Relaxed structures from a DFT study of an ordered monolayer of the phosphonic acid C11H25O3P (R-PO(OH)2 → RPO3H* + ½ H2, R = undecyl) on bare W(110)

They can include metastable forms, forms that only their symmetry keeps from distorting, and reference structures, such as a clean host or a free molecule. Many lattices were held, and may come from another functional. Learned potentials proposed many of the starting structures, and made any amorphous part.

A slab (11 C, 24 H, 3 O, 1 P and 12 W atoms), relaxed in rev-vdW-DF2 with the first 6 atoms held:
51
Lattice="0.9126 5.1624 0 -3.6504 2.5812 0 0 0 42" pbc="T T F"
W -1.825 1.291 1
W -2.738 3.872 1
W 0 3.872 1
W 0 0 3.235
W -0.913 2.581 3.235
W -1.825 5.162 3.235
W -2.738 3.873 5.475
W -0.002 3.871 5.485
W -0.914 6.451 5.49
W -3.648 2.589 7.677
W -0.918 2.578 7.665
W -1.819 5.167 7.724
O -3.523 2.621 9.916
O -1.78 5.339 9.887
O -1.045 2.252 10.026
H -0.331 1.521 10.108
P -1.58 6.764 10.398
C -1.558 6.691 12.203
H -2.776 4.914 12.325
H -0.598 6.216 12.479
H -2.431 2.565 12.585
H -0.032 3.825 12.578
C -2.724 5.905 12.813
C -2.561 5.729 14.324
H -0.086 1.337 14.451
H -1.581 5.25 14.524
H -0.994 2.807 14.823
H -2.512 6.721 14.815
C -0.014 2.313 14.973
C 0.215 2.067 16.464
H -2.456 4.15 16.605
H -0.06 5.424 16.58
H -1.858 1.731 17
H 0.296 3.038 16.991
C -0.879 1.225 17.121
C -0.627 0.949 18.603
H -3.301 3.021 18.721
H -0.905 4.308 18.709
H -0.531 1.91 19.144
H -1.786 5.777 19.135
C -0.809 5.267 19.256
C -0.572 4.978 20.739
H -1.751 3.168 20.804
H 0.406 4.473 20.867
H -2.647 4.627 21.226
H -0.493 5.934 21.295
C -1.674 4.12 21.363
C -1.45 3.829 22.846
H -0.505 3.283 23.008
H -2.265 3.219 23.267
H -1.396 4.763 23.43

A slab (11 C, 24 H, 3 O, 1 P and 12 W atoms), relaxed in rev-vdW-DF2 with the first 6 atoms held:
51
Lattice="0.9126 5.1624 0 -3.6504 2.5812 0 0 0 42" pbc="T T F"
W -1.825 1.291 1
W -2.738 3.872 1
W 0 3.872 1
W 0 0 3.235
W -0.913 2.581 3.235
W -1.825 5.162 3.235
W -2.74 3.871 5.489
W 0.001 3.874 5.474
W -0.913 6.452 5.483
W -3.643 2.586 7.726
W -0.909 2.591 7.673
W -1.828 5.161 7.664
O -0.781 2.633 9.901
O -3.61 2.765 9.903
O -1.952 4.832 10.015
H -1.242 4.094 10.098
P 0.245 1.614 10.395
C 0.253 1.599 12.201
H -2.175 5.962 12.351
H -0.73 1.217 12.531
H -2.65 3.422 12.501
H -0.239 3.674 12.63
C -3.073 5.538 12.838
C -2.84 5.427 14.346
H -2.456 1.988 14.481
H -2.05 4.673 14.533
H -0.1 2.45 14.84
H 0.415 4.919 14.85
C -2.436 6.747 15.001
C -2.128 6.617 16.492
H -1.747 3.185 16.602
H -1.327 5.864 16.633
H -3.429 3.517 17.027
H 0.636 3.63 17.019
C -2.619 2.77 17.146
C -2.268 2.632 18.628
H -1.452 1.891 18.743
H -0.989 4.373 18.721
H -2.668 4.691 19.159
H -2.221 7.372 19.173
C -1.851 3.952 19.276
C -1.486 3.834 20.756
H -0.191 5.564 20.795
H -0.675 3.088 20.879
H -1.861 5.905 21.245
H -2.35 3.435 21.323
C -1.049 5.165 21.37
C -0.672 5.059 22.847
H 0.161 4.352 22.996
H -0.363 6.034 23.257
H -1.523 4.698 23.449

A slab (11 C, 24 H, 3 O, 1 P and 12 W atoms), relaxed in rev-vdW-DF2 with the first 6 atoms held:
51
Lattice="0.9126 5.1624 0 -3.6504 2.5812 0 0 0 42" pbc="T T F"
W -1.825 1.291 1
W -2.738 3.872 1
W 0 3.872 1
W 0 0 3.235
W -0.913 2.581 3.235
W -1.825 5.162 3.235
W -1.822 1.296 5.496
W -2.74 3.868 5.495
W 0 3.87 5.459
W -1.823 5.161 7.587
W 0.907 5.138 7.734
W -0.903 2.603 7.761
O -0.708 2.539 9.878
O 0.788 5.196 9.89
H -2.022 6.656 10.588
P -0.76 1.219 10.657
O -1.346 6.034 11.044
H -2.436 4.04 11.86
C 0.166 1.35 12.188
H -0.257 3.446 12.536
H -3.569 2.958 12.706
C -0.213 2.507 13.118
H -1.224 2.345 13.535
H -1.848 5.421 13.799
C -2.842 5.232 14.248
H 0.369 4.72 14.726
H -2.754 4.266 14.785
C 0.487 3.754 15.255
H -0.492 3.552 15.732
H -2.025 1.522 15.851
C -2.088 6.478 16.334
H -3.425 3.376 16.851
H -1.963 5.506 16.853
C -3.295 2.404 17.366
H -1.235 2.745 17.938
H 0.297 4.775 17.857
C -2.206 2.537 18.431
H -2.077 1.564 18.944
H -2.608 4.598 18.953
C -2.49 3.624 19.467
H -3.466 3.423 19.952
H -0.427 3.92 20.049
C -1.406 3.745 20.538
H -1.776 5.821 21.012
H -1.305 2.78 21.072
C -1.669 4.861 21.551
H -2.643 4.684 22.043
H 0.409 5.173 22.147
C -0.575 4.986 22.61
H -0.488 4.061 23.204
H -0.78 5.813 23.309

A slab (11 C, 24 H, 3 O, 1 P and 12 W atoms), relaxed in rev-vdW-DF2 with the first 6 atoms held:
51
Lattice="0.9126 5.1624 0 -3.6504 2.5812 0 0 0 42" pbc="T T F"
W -1.825 1.291 1
W -2.738 3.872 1
W 0 3.872 1
W 0 0 3.235
W -0.913 2.581 3.235
W -1.825 5.162 3.235
W -1.824 1.293 5.492
W -2.737 3.875 5.485
W -0.001 3.871 5.474
W -0.912 2.575 7.723
W -1.824 5.169 7.665
W 0.907 5.157 7.677
O -1.063 2.482 9.891
O -2.73 7.615 9.894
O -1.556 5.409 10.049
H -0.626 4.986 10.117
P -2.342 1.834 10.41
C -2.338 1.92 12.227
H -1.338 3.838 12.298
H -2.439 7.409 12.52
H -0.272 2.464 12.594
H -1.302 6.061 12.629
C -1.28 2.862 12.814
C -1.467 3.059 14.32
H -0.324 4.895 14.429
H -2.46 3.516 14.505
H -1.494 2.073 14.826
H 0.605 3.444 14.823
C -0.384 3.925 14.963
H -0.348 0.837 16.548
C -0.618 4.189 16.45
H -1.6 4.684 16.583
H -0.697 3.223 16.987
H -2.198 7.116 16.98
C 0.473 5.041 17.097
C 0.224 5.329 18.577
H -3.137 4.545 18.672
H -0.751 5.842 18.693
H -2.267 3.072 19.106
H 0.124 4.372 19.125
C -3.24 3.589 19.225
C 0.177 1.307 20.706
H -0.796 1.821 20.832
H -2.275 5.687 20.757
H -1.395 4.222 21.188
H -3.559 2.937 21.267
C -2.363 4.74 21.323
C -2.58 5.044 22.804
H 0.129 3.016 22.963
H -1.76 5.653 23.216
H -2.638 4.115 23.394

A slab (22 C, 48 H, 6 O, 2 P and 28 W atoms), relaxed in rev-vdW-DF2 with the first 14 atoms held:
106
Lattice="4.563 10.3248 0 -3.6504 2.5812 0 0 0 42" pbc="T T F"
W -1.825 1.291 1
W -2.738 3.872 1
W 0 3.872 1
W -0.913 6.453 1
W 1.825 6.453 1
W 0.913 9.034 1
W 3.65 9.034 1
W 0 0 3.235
W -0.913 2.581 3.235
W -1.825 5.162 3.235
W 0.913 5.162 3.235
W 0 7.744 3.235
W 2.738 7.744 3.235
W 1.825 10.325 3.235
W -1.824 1.293 5.502
W -2.736 3.876 5.493
W 0.002 3.871 5.455
W -0.912 6.453 5.486
W 1.826 6.454 5.502
W 0.913 9.037 5.498
W 3.649 9.035 5.473
W -1.822 5.165 7.606
W 0.901 5.143 7.685
W -0.008 7.73 7.695
W 2.741 7.735 7.734
W 1.825 10.333 7.658
W 4.54 10.319 7.68
W -0.89 2.605 7.754
O -1.079 2.55 9.895
O 0.02 7.596 9.922
O 2.595 7.642 9.901
O 0.903 12.816 9.858
H 2.148 4.994 10.143
O 1.206 5.398 10.085
H 3.075 10.286 10.225
O 2.122 10.671 10.26
P 1.327 6.984 10.434
P -2.361 1.943 10.458
H 0.645 1.808 11.791
H -1.283 4.182 12.098
C -2.413 2.336 12.215
C 1.352 7.05 12.237
H 0.884 9.167 12.264
C -2.283 3.854 12.437
H 2.594 8.802 12.442
H 2.135 6.355 12.595
H 0.383 6.646 12.586
H 1.188 12.285 12.609
H -1.612 1.788 12.741
C 1.588 8.47 12.759
H 0.537 3.704 13.541
C -2.502 4.236 13.902
H -1.388 6.093 13.869
H 0.149 1.303 14.229
C 1.259 3.155 14.176
H 0.934 10.679 14.203
C 1.453 8.591 14.276
H 2.659 10.376 14.431
H -1.776 3.695 14.54
H 0.451 8.235 14.589
C 1.652 10.031 14.743
H 2.182 7.923 14.778
H 0.4 5.556 15.371
C 1.028 3.499 15.648
H 2.133 5.36 15.659
H 0.027 3.133 15.955
C 1.137 4.988 15.972
H 0.923 12.333 16.034
C 1.487 10.258 16.243
H -1.912 1.753 16.298
H -1.899 5.519 16.271
H 0.488 9.901 16.563
C 1.647 11.731 16.618
H 2.221 9.646 16.801
H 0.318 7.354 17.225
C 0.93 5.29 17.457
H 2.051 7.139 17.487
H -0.031 1.191 17.82
H -0.068 4.924 17.769
C 1.056 6.771 17.81
H -1.95 3.535 18.075
H 1.661 4.708 18.052
C 1.464 12.033 18.104
C -2.948 3.195 18.418
H 0.465 11.684 18.432
H 2.196 11.452 18.697
H 0.289 9.129 19.054
C 0.872 7.064 19.299
H 2.018 8.895 19.318
H -0.02 3.028 19.583
H -0.127 6.711 19.623
C 1.02 8.546 19.645
H -1.937 5.349 19.789
C -3.113 3.545 19.896
H 1.604 6.473 19.884
H -0.465 0.644 20.245
C 0.722 2.457 20.171
H -2.384 2.967 20.496
C 0.837 8.845 21.132
H 0.932 9.922 21.343
H -0.157 8.521 21.483
C 0.607 2.826 21.649
H 1.59 8.316 21.739
H 0.731 3.91 21.806
H -0.377 2.539 22.055
H -2.275 4.891 22.247

A slab (22 C, 48 H, 6 O, 2 P and 28 W atoms), relaxed in rev-vdW-DF2 with the first 14 atoms held:
106
Lattice="4.563 10.3248 0 -3.6504 2.5812 0 0 0 42" pbc="T T F"
W -1.825 1.291 1
W -2.738 3.872 1
W 0 3.872 1
W -0.913 6.453 1
W 1.825 6.453 1
W 0.913 9.034 1
W 3.65 9.034 1
W 0 0 3.235
W -0.913 2.581 3.235
W -1.825 5.162 3.235
W 0.913 5.162 3.235
W 0 7.744 3.235
W 2.738 7.744 3.235
W 1.825 10.325 3.235
W -2.737 3.876 5.482
W 0.002 3.871 5.454
W -0.913 6.45 5.497
W 1.822 6.45 5.504
W 0.912 9.034 5.484
W 3.648 9.032 5.489
W 2.736 11.613 5.498
W -1.827 5.164 7.608
W 0.005 0.012 7.675
W -0.899 2.602 7.68
W 2.731 7.74 7.674
W 0.01 7.754 7.687
W 1.83 10.332 7.733
W 0.9 5.137 7.761
O -3.533 2.639 9.866
O 0.956 5.353 9.915
O 0.136 7.797 9.906
O 1.845 10.52 9.95
O -1.061 2.233 10.047
H -0.388 1.452 10.086
O 2.607 7.414 10.054
H -0.335 9.257 10.124
P 1.152 6.776 10.422
P 2.038 11.954 10.423
H -3.018 3.908 12.095
C 1.093 6.755 12.227
C 1.968 12.106 12.223
H -1.325 3.533 12.385
H 0.668 8.872 12.416
H 0.089 6.376 12.495
H 0.967 11.756 12.534
H 1.823 6.001 12.578
H 2.371 8.466 12.574
C -2.352 3.235 12.665
H 2.706 11.417 12.671
C 1.357 8.126 12.856
H 0.554 2.98 13.9
C -2.58 3.477 14.157
H -1.392 5.282 14.273
H 0.052 0.558 14.435
C 1.206 8.137 14.378
C -2.419 4.952 14.531
H 0.746 10.241 14.464
H 0.19 7.787 14.65
H 2.458 9.872 14.687
H -1.883 2.859 14.755
H 1.911 7.413 14.835
C 1.438 9.531 14.958
H 0.384 4.738 15.723
C 0.958 2.67 16.004
H -1.552 7.088 16.083
H -0.059 2.318 16.267
C 1.083 4.153 16.353
H 0.753 11.742 16.404
C 1.26 9.645 16.47
H -2 4.664 16.638
H 0.247 9.293 16.749
H 2.469 11.425 16.67
H 1.97 8.971 16.987
C 1.454 11.082 16.954
H 0.226 6.524 17.543
C 0.82 4.462 17.827
H 1.949 6.305 17.86
H -0.192 4.106 18.102
C 0.943 5.948 18.16
H -0.194 0.473 18.262
H 1.524 3.883 18.455
C 1.257 11.294 18.454
H -2.126 2.774 18.555
H 0.249 10.942 18.748
C -3.139 2.436 18.851
H 1.974 10.669 19.019
H 0.142 8.334 19.331
C 0.72 6.276 19.637
H 1.868 8.105 19.611
H -0.288 5.936 19.945
C 0.867 7.767 19.944
H -0.167 2.231 20.084
C -3.344 2.72 20.338
H 1.436 5.7 20.255
H -2.106 4.485 20.372
H 3.846 10.159 20.638
C 0.524 1.612 20.687
H -2.653 2.093 20.934
C 0.681 8.113 21.42
H 0.765 9.198 21.595
H -0.31 7.791 21.782
H 1.439 7.612 22.043
C 0.339 1.924 22.17
H 0.493 2.995 22.379
H -0.677 1.661 22.509
H -2.599 3.936 22.788

A slab (22 C, 48 H, 6 O, 2 P and 28 W atoms), relaxed in rev-vdW-DF2 with the first 14 atoms held:
106
Lattice="-9.1259 2.5812 0 -0.9126 -5.1624 0 0 0 42" pbc="T T F"
W -2.738 -3.872 1
W -9.126 -1.291 1
W -6.388 -1.291 1
W -3.65 -1.291 1
W -0.913 -1.291 1
W -7.301 1.291 1
W -4.563 1.291 1
W -7.301 -2.581 3.235
W -4.563 -2.581 3.235
W -1.825 -2.581 3.235
W -8.213 0 3.235
W -5.476 0 3.235
W -2.738 0 3.235
W 0 0 3.235
W -2.743 -3.87 5.492
W -9.131 -1.285 5.478
W -6.373 -1.301 5.476
W -3.65 -1.294 5.503
W -0.922 -1.283 5.479
W -7.299 1.289 5.484
W -4.562 1.289 5.5
W -8.202 -0.005 7.591
W -7.325 -2.55 7.652
W -4.572 -2.584 7.743
W -1.81 -2.602 7.715
W -5.47 0.017 7.729
W -2.733 -0.003 7.663
W -0.01 -0.03 7.71
O -4.827 -2.668 9.927
O -1.558 -2.547 9.852
O -5.336 0.259 9.919
O -7.356 -2.565 10.01
O -9.178 2.211 9.962
H -8.282 -2.909 10.19
H -3.46 -0.683 10.204
O -2.583 -0.209 10.156
P -6.042 -3.461 10.403
P -1.281 -1.164 10.433
H -2.663 -2.972 12.07
H -6.693 0.13 12.063
C -6.027 -3.549 12.202
C -1.169 -1.41 12.221
H -9.362 0.594 12.357
H -4.201 1.041 12.444
H -5.889 -2.535 12.618
H -1.025 -0.437 12.722
C -2.357 -2.199 12.799
C -6.353 0.906 12.775
H -3.229 -1.527 12.921
H -7.184 1.631 12.875
H -7.666 -1.206 13.914
H -3.556 -4.38 13.958
H -1.158 -3.548 13.981
H -5.228 -0.466 13.994
C -2.021 -2.87 14.135
C -6.072 0.241 14.122
C -3.185 -3.668 14.721
C -7.272 -0.516 14.688
H -4.034 -2.987 14.933
H -1.681 -2.112 14.868
H -8.093 0.194 14.906
H -5.724 0.993 14.855
H -8.538 -2.744 15.735
H -6.109 -2.018 15.714
H -3.504 -0.739 15.779
H -1.081 0.018 15.758
C -6.931 -1.311 15.946
C -2.825 -4.448 15.986
C -8.114 -2.086 16.52
C -3.089 -0.075 16.563
H -6.528 -0.628 16.718
H -2.434 -3.754 16.754
H -8.923 -1.378 16.787
H -3.907 0.625 16.826
H -1.915 -1.62 17.518
H -6.037 1.521 17.469
H -4.345 -2.328 17.59
H -8.471 0.835 17.555
C -7.748 -2.924 17.744
C -2.721 -0.91 17.788
C -8.021 1.48 18.335
C -3.902 -1.683 18.374
H -7.306 -2.269 18.519
H -2.291 -0.252 18.568
H -8.812 2.203 18.618
H -4.7 -0.97 18.662
H -2.738 -3.258 19.295
H -6.887 -0.11 19.272
H -5.161 -3.945 19.411
H -9.323 -0.739 19.366
C -3.528 -2.538 19.585
C -7.663 0.629 19.553
C -8.869 -0.099 20.146
C -4.708 -3.3 20.187
H -7.204 1.27 20.33
H -3.077 -1.894 20.364
H -0.517 -1.935 20.411
H -5.495 -2.579 20.478
H -7.76 -1.695 21.136
H -2.602 0.302 21.134
C -4.311 -4.144 21.397
C -8.528 -0.941 21.374
H -9.412 -1.472 21.762
H -4.25 0.444 21.794
H -3.925 -3.509 22.212
H -8.131 -0.311 22.187

A slab (22 C, 48 H, 6 O, 2 P and 28 W atoms), relaxed in rev-vdW-DF2 with the first 14 atoms held:
106
Lattice="0 7.7436 0 -6.3882 2.5812 0 0 0 42" pbc="T T F"
W -1.825 1.291 1
W -5.476 3.872 1
W -2.738 3.872 1
W 0 3.872 1
W -3.65 6.453 1
W -0.913 6.453 1
W -4.563 9.034 1
W 0 0 3.235
W -3.65 2.581 3.235
W -0.913 2.581 3.235
W -4.563 5.162 3.235
W -1.825 5.162 3.235
W -5.476 7.744 3.235
W -2.738 7.744 3.235
W -1.814 1.294 5.477
W -5.492 3.871 5.477
W -2.738 3.869 5.493
W -0.92 6.449 5.506
W -6.385 6.455 5.509
W -3.646 6.451 5.481
W -4.561 9.035 5.488
W -3.648 2.582 7.621
W -0.921 2.597 7.719
W -4.525 5.135 7.68
W -1.809 5.191 7.718
W -5.486 7.72 7.683
W -2.776 7.784 7.689
W -6.387 10.3 7.677
O -4.445 5.137 9.8
O -2.876 7.822 9.864
O -0.63 2.517 10.002
O -1.635 5.55 10.028
O -0.315 7.739 10.04
H -0.434 1.04 10.103
H -0.328 5.096 10.15
O -5.709 7.319 10.116
P -5.676 5.754 10.439
P -1.725 7.036 10.45
H -3.695 4.341 11.942
C -5.467 5.55 12.227
H -5.131 3.395 12.313
C -1.744 7.146 12.258
H -6.141 8.879 12.399
H -1.54 8.205 12.508
C -4.599 4.329 12.576
H -4.984 6.473 12.595
H -2.772 6.929 12.598
H -0.073 2.917 12.704
H -1.063 5.163 12.745
C -0.728 6.203 12.914
H -2.366 3.213 13.706
C -4.193 4.317 14.048
H -3.722 2.206 14.228
H -3.711 5.284 14.295
C -3.23 3.183 14.401
C -0.513 6.429 14.413
H -5.006 7.987 14.361
H -0.122 7.451 14.584
H -5.089 4.258 14.696
H -6.36 6.965 14.846
H -1.48 6.374 14.952
C -5.926 7.975 14.979
H -0.888 2.174 15.542
C -2.731 3.267 15.842
H -2.247 4.251 16.001
H -2.237 1.172 16.093
C -1.755 2.16 16.233
H -3.667 7.075 16.19
C -5.522 8.151 16.441
H -3.598 3.249 16.532
H -5.066 9.149 16.589
H -5.012 6.071 16.734
C -4.539 7.062 16.876
H -0.032 5.545 17.089
H -5.791 3.798 17.4
C -1.259 2.291 17.672
H -0.787 3.283 17.807
H -0.748 7.951 17.944
H -2.204 6.083 17.961
C -0.275 1.199 18.084
C -4.035 7.173 18.314
H -2.128 2.279 18.359
H -3.548 5.076 18.505
H -3.548 8.156 18.465
C -3.056 6.054 18.669
H -4.894 7.149 19.014
H -4.325 2.832 19.233
C -6.174 3.908 19.527
H -5.698 4.898 19.67
H -0.708 5.019 19.691
H -5.668 9.565 19.769
C -5.19 2.807 19.924
C -2.521 6.114 20.099
H -0.655 1.309 20.214
H -2.05 4.01 20.229
H -2.02 7.087 20.268
C -1.547 4.977 20.411
H -3.369 6.083 20.812
C -4.7 2.923 21.366
H -4.191 3.886 21.536
H -3.992 2.118 21.622
C -1.001 5.011 21.837
H -0.295 4.185 22.019
H -0.47 5.955 22.038
H -5.542 2.867 22.075
H -1.814 4.925 22.576

A slab (11 C, 24 H, 3 O, 1 P and 16 W atoms), relaxed in rev-vdW-DF2 with the first 8 atoms held:
55
Lattice="3.6504 5.1624 0 -3.6504 2.5812 0 0 0 42" pbc="T T F"
W -1.825 1.291 1
W 0.913 1.291 1
W 0 3.872 1
W 2.738 3.872 1
W 0 0 3.235
W -0.913 2.581 3.235
W 1.825 2.581 3.235
W 0.913 5.162 3.235
W -2.73 3.881 5.514
W -0.006 3.864 5.514
W 2.738 3.875 5.465
W 1.825 6.448 5.467
W 3.638 5.146 7.619
W 0.924 5.17 7.611
W -0.937 2.533 7.742
W 1.85 2.625 7.78
O -0.998 2.614 9.905
O -1.698 5.082 9.894
H -0.27 1.394 10.528
P -1.759 3.742 10.636
O 0.392 0.686 10.858
H 1.002 4.313 11.599
H 0.081 5.761 12.037
C -1.04 3.92 12.273
C 0.274 4.712 12.331
H -0.899 2.895 12.663
H -1.803 4.396 12.913
H 2.802 5.434 13.208
C 0.855 4.647 13.747
H -1.964 1.465 13.901
H 1.159 3.605 13.968
C 2.037 5.581 13.994
H 0.055 4.882 14.478
H -2.733 3.707 14.909
C 2.663 5.379 15.375
H 3.048 4.343 15.454
H -0.253 2.235 15.638
C 0.137 1.2 15.692
H 1.874 5.467 16.149
H -0.973 4.472 16.565
H -2.473 2.521 17.113
C -2.867 3.555 17.059
H 1.514 2.996 17.305
C -1.741 4.544 17.361
H 0.009 1.045 17.849
H 0.816 5.231 18.19
C -1.073 4.33 18.719
H -0.678 3.297 18.778
H -0.339 6.353 18.914
C 0.058 5.324 18.991
H -1.834 4.41 19.52
H 1.153 4.119 20.445
C 0.725 5.131 20.351
H 1.54 5.855 20.509
H 0 5.262 21.171

A slab (11 C, 24 H, 3 O, 1 P and 16 W atoms), relaxed in rev-vdW-DF2 with the first 8 atoms held:
55
Lattice="3.6504 5.1624 0 -3.6504 2.5812 0 0 0 42" pbc="T T F"
W -1.825 1.291 1
W 0.913 1.291 1
W 0 3.872 1
W 2.738 3.872 1
W 0 0 3.235
W -0.913 2.581 3.235
W 1.825 2.581 3.235
W 0.913 5.162 3.235
W -2.729 3.882 5.514
W -0.006 3.864 5.515
W 2.738 3.875 5.464
W 1.826 6.448 5.466
W 0.929 5.173 7.612
W 3.642 5.151 7.617
W -0.934 2.533 7.748
W 1.854 2.628 7.777
O -0.988 2.625 9.91
O -1.671 5.096 9.889
H -0.241 1.421 10.554
P -1.728 3.765 10.647
O 0.424 0.729 10.908
H 1.072 4.257 11.592
H 0.205 5.745 12.001
C -0.983 3.951 12.271
C 0.359 4.695 12.315
H -0.879 2.93 12.682
H -1.727 4.468 12.904
H 2.914 5.33 13.186
C 0.933 4.635 13.734
H -1.8 1.416 13.86
H 1.187 3.585 13.98
C 2.155 5.519 13.969
H 0.141 4.921 14.456
H -2.606 3.595 14.877
C 2.77 5.314 15.355
H -0.525 6.851 15.447
H -0.096 2.151 15.611
C 0.271 1.107 15.664
H 1.982 5.433 16.125
H -0.832 4.356 16.53
C -2.731 3.449 17.029
H -2.347 2.412 17.075
H 1.667 2.882 17.287
C -1.595 4.427 17.331
H 0.148 0.942 17.821
H 0.968 5.1 18.158
H -0.528 3.163 18.73
C -0.921 4.198 18.684
H -0.183 6.217 18.897
C 0.212 5.186 18.962
H -1.679 4.27 19.49
C 0.883 4.977 20.319
H 1.305 3.962 20.402
H 1.704 5.695 20.48
H 0.162 5.105 21.142

A slab (11 C, 24 H, 3 O, 1 P and 16 W atoms), relaxed in rev-vdW-DF2 with the first 8 atoms held:
55
Lattice="5.4756 0 0 -1.8252 5.1624 0 0 0 42" pbc="T T F"
W 0.913 1.291 1
W 3.65 1.291 1
W 0 3.872 1
W 2.738 3.872 1
W 0 0 3.235
W 2.738 0 3.235
W -0.913 2.581 3.235
W 1.825 2.581 3.235
W 0.909 1.291 5.5
W 3.638 1.295 5.468
W 0.009 3.865 5.486
W 2.741 3.872 5.498
W 5.457 0.015 7.598
W -0.908 2.589 7.736
W 1.857 2.574 7.682
W 0.901 5.153 7.725
O -0.795 2.772 9.879
O 1.786 2.654 10.026
O 0.709 4.947 10.008
H 1.832 1.684 10.251
P 0.43 3.501 10.427
H -0.13 1.247 11.833
C 0.29 3.355 12.218
H -0.652 3.874 12.469
C 0.225 1.879 12.669
H 1.108 3.907 12.707
H 1.243 1.527 12.925
H 3.727 1.93 13.529
H 2.789 4.697 13.492
C 4.753 1.659 13.849
C 4.763 0.217 14.353
H -0.468 2.346 14.679
H -1.535 5.136 14.758
H 2.699 0.146 14.996
H 1.777 2.953 15.112
C 1.878 5.097 15.416
C 1.916 3.665 15.95
H 3.829 0.643 16.258
H 2.926 3.454 16.354
H -0.14 3.599 16.629
H 0.781 1.25 16.751
C 0.872 3.395 17.033
C 0.925 1.969 17.582
H 1.012 4.114 17.863
H 1.941 1.77 17.977
H 4.358 1.944 18.305
H 3.38 4.734 18.299
C -0.104 1.691 18.678
C 5.383 0.24 19.162
H 0.079 2.368 19.535
H -0.907 5.15 19.533
H 3.335 0.21 19.913
C 2.528 5.123 20.255
H 2.531 4.063 20.554
H 4.556 0.563 21.154
